Relaxed surfaces of MgSe2La2O2 (P42/nmc)

Miller indices refer to the conventional cell with roughly a = 4.0 Å, c = 18.1 Å. A slab's termination, or an adsorbate's site, needn't be the most stable one. Unless it was free, the lattice is the bulk crystal's, which may come from another functional.

A (104) slab (16 La, 8 Mg, 16 O and 16 Se atoms), relaxed in r2SCAN+rVV10:
56
Lattice="4.0363 0 0 0 24.5831 0 0 0 26.3104" pbc="T T F"
O 0 3.544 7.834
O 0 15.69 7.863
Mg 0 21.627 8.204
Se 0 6.979 8.332
Se 0 19.193 8.325
La 0 1.42 8.597
La 2.018 4.565 8.573
La 2.018 16.567 8.588
Se 2.018 23.204 8.581
La 0 13.422 8.681
Se 2.018 10.935 8.981
Mg 2.018 8.366 9.161
O 2.018 2.241 9.359
O 2.018 14.401 9.373
O 0 0.863 10.861
O 0 13.187 10.949
Mg 0 19.204 10.861
Se 0 4.373 11.319
Se 0 16.712 11.361
La 0 10.857 11.564
La 0 23.206 11.601
La 2.018 1.844 11.723
La 2.018 14.051 11.788
Se 2.018 8.202 11.883
Se 2.018 20.585 11.896
Mg 2.018 5.711 12.353
O 2.018 11.822 12.417
O 2.018 24.118 12.395
O 0 10.473 13.894
O 0 22.76 13.916
Mg 0 16.584 13.958
Se 0 1.71 14.415
Se 0 14.093 14.427
La 0 8.244 14.523
La 0 20.451 14.587
La 2.018 11.438 14.746
La 2.018 23.672 14.709
Se 2.018 5.583 14.95
Se 2.018 17.922 14.991
Mg 2.018 3.091 15.45
O 2.018 9.108 15.362
O 2.018 21.432 15.449
O 0 7.894 16.938
O 0 20.054 16.952
Mg 0 13.929 17.15
Se 0 11.36 17.33
La 2.018 8.873 17.629
La 0 5.728 17.723
La 0 17.73 17.738
La 2.018 20.874 17.714
Se 0 23.674 17.73
Se 2.018 3.102 17.985
Se 2.018 15.316 17.979
Mg 2.018 0.668 18.107
O 2.018 6.605 18.447
O 2.018 18.751 18.476

A (103) slab (16 La, 8 Mg, 16 O and 16 Se atoms), relaxed in r2SCAN+rVV10:
56
Lattice="4.0363 0 0 0 22.1425 0 0 0 28.8191" pbc="T T F"
La 0 9.08 7.932
O 2.018 10.101 8.259
Se 0 2.907 8.535
O 0 21.597 8.482
Se 2.018 6.8 8.641
La 2.018 0.562 9.087
Mg 2.018 4.331 9.259
La 0 19.611 9.544
Mg 0 15.299 9.722
Se 2.018 16.895 9.878
O 0 9.379 10.143
Se 0 12.927 10.211
O 2.018 20.539 10.184
La 2.018 10.419 10.686
La 0 7.199 11.23
Se 0 0.791 11.842
Se 2.018 4.664 11.935
O 2.018 8.333 11.858
O 0 19.397 11.862
La 2.018 20.493 12.578
Mg 2.018 2.25 12.72
Mg 0 13.247 12.725
La 0 17.288 12.908
Se 0 10.85 13.531
O 0 7.225 13.575
Se 2.018 14.757 13.557
O 2.018 18.304 13.563
La 2.018 8.273 14.214
La 0 5.075 14.605
O 2.018 6.123 15.244
Se 2.018 2.498 15.288
O 0 17.187 15.257
Se 0 20.733 15.262
La 2.018 18.202 15.911
Mg 2.018 0.101 16.094
Mg 0 11.098 16.099
La 0 14.998 16.241
Se 0 8.684 16.884
O 0 5.015 16.961
Se 2.018 12.557 16.977
O 2.018 16.093 16.957
La 2.018 6.149 17.589
La 0 2.929 18.133
Se 2.018 0.421 18.608
O 0 14.951 18.635
O 2.018 3.969 18.676
Se 0 18.596 18.942
Mg 2.018 20.191 19.097
La 2.018 15.88 19.275
Mg 0 9.017 19.561
La 0 12.786 19.732
Se 0 6.548 20.178
Se 2.018 10.441 20.284
O 2.018 13.893 20.337
O 0 3.247 20.56
La 2.018 4.268 20.887

A (101) slab (12 La, 6 Mg, 12 O and 12 Se atoms), relaxed in r2SCAN+rVV10:
42
Lattice="4.0363 0 0 0 18.9725 0 0 0 27.4717" pbc="T T F"
Se 2.018 1.512 8.24
Mg 0 0.001 8.405
O 2.018 13.6 8.728
O 0 4.82 8.821
La 0 12.555 8.764
La 2.018 5.756 9.194
Se 0 16.838 9.621
Se 2.018 10.562 10.119
La 0 2.953 10.405
O 2.018 4.161 10.735
O 0 13.533 10.752
La 2.018 14.75 10.887
Se 0 7.053 11.369
Mg 2.018 8.675 11.772
Mg 0 18.087 11.829
Se 2.018 0.782 12.16
La 0 11.916 12.55
O 0 3.659 12.709
O 2.018 13.158 12.724
La 2.018 4.87 13.059
Se 0 16.071 13.409
Se 2.018 9.812 14.063
La 0 2.04 14.412
O 0 12.725 14.747
O 2.018 3.251 14.763
La 2.018 13.967 14.922
Se 0 6.128 15.312
Mg 2.018 7.796 15.642
Mg 0 17.208 15.7
Se 2.018 18.83 16.103
La 0 11.133 16.585
O 0 2.749 16.736
O 2.018 12.35 16.719
La 2.018 3.957 17.066
Se 0 15.321 17.353
Se 2.018 9.045 17.851
La 0 1.154 18.278
O 2.018 2.09 18.651
O 0 12.283 18.744
La 2.018 13.328 18.708
Mg 2.018 6.909 19.067
Se 0 5.398 19.231

A (102) slab (12 La, 6 Mg, 12 O and 12 Se atoms), relaxed in r2SCAN+rVV10:
42
Lattice="4.0363 0 0 0 20.2195 0 0 0 25.8784" pbc="T T F"
La 0 2.338 7.923
La 0 12.019 8.007
O 2.018 13.078 8.143
O 2.018 3.238 8.193
Se 2.018 20.004 8.537
Mg 0 18.418 8.714
Se 2.018 9.876 9.065
Se 0 6.027 9.631
Se 0 16.183 9.606
O 0 2.561 10.106
Mg 2.018 7.58 10.127
O 0 12.679 10.129
La 2.018 13.807 10.492
La 2.018 3.857 10.572
La 0 0.695 11.585
La 0 10.717 11.588
O 2.018 1.84 11.991
O 2.018 11.943 11.988
Mg 0 16.938 12.041
Se 2.018 18.581 12.589
Se 2.018 8.373 12.681
Se 0 14.705 13.197
Se 0 4.496 13.29
Mg 2.018 6.139 13.837
O 0 1.018 13.888
O 0 11.135 13.89
La 2.018 2.163 14.294
La 2.018 12.361 14.29
La 0 19.221 15.306
La 0 9.271 15.387
O 2.018 10.398 15.75
O 2.018 0.297 15.773
Mg 0 15.498 15.751
Se 2.018 17.05 16.247
Se 2.018 6.894 16.273
Se 0 13.201 16.814
Mg 2.018 4.66 17.165
Se 0 3.074 17.342
O 0 10 17.735
O 0 19.839 17.686
La 2.018 11.059 17.871
La 2.018 0.52 17.956
